Relaxed structures: Pd3Bi with Au on 12 of 24 Pd sites and In on 4 of 8 Bi sites

The cell and atoms relaxed within their starting symmetry. The learned potential PET-MAD chose the sites of any additives.

The crystal (Au12Bi4In4Pd12), relaxed in r2SCAN:
32
Lattice="7.8317 -0.2956 0.0118 -1.394 7.7316 -0.0199 -3.203 -3.7397 9.5924" pbc="T T T"
Pd 6.642 0.728 0.021
Pd 4.381 2.725 0.017
In 1.648 1.785 0.091
Au -0.699 3.854 0.117
Au 5.458 -0.622 2.254
Au 0.36 0.425 2.311
Pd 3.267 1.29 2.326
Au 3.535 4.107 2.328
Pd -1.622 5.337 2.33
In 5.898 2.226 2.384
Pd 0.843 3.199 2.406
Bi 1.084 6.088 2.404
Pd -1.142 1.062 4.644
Pd 4.346 2.798 4.674
Bi -1.522 -1.799 4.81
Au 3.976 -0.171 4.775
Bi 1.643 1.663 4.817
Au -0.727 3.822 4.791
Pd 1.23 -1.141 4.941
Au 2.021 4.646 4.873
Bi -2.595 1.764 7.012
Au -0.26 -0.385 7.22
Pd 0.16 2.423 7.217
Pd -2.276 4.563 7.227
In 1.869 -2.472 7.304
Pd 2.493 0.283 7.31
Au 2.833 3.289 7.253
Au 4.648 -1.63 7.395
Au -1.108 0.933 9.548
In 1.693 1.82 9.517
Pd -3.449 2.968 9.521
Au -0.703 3.859 9.499
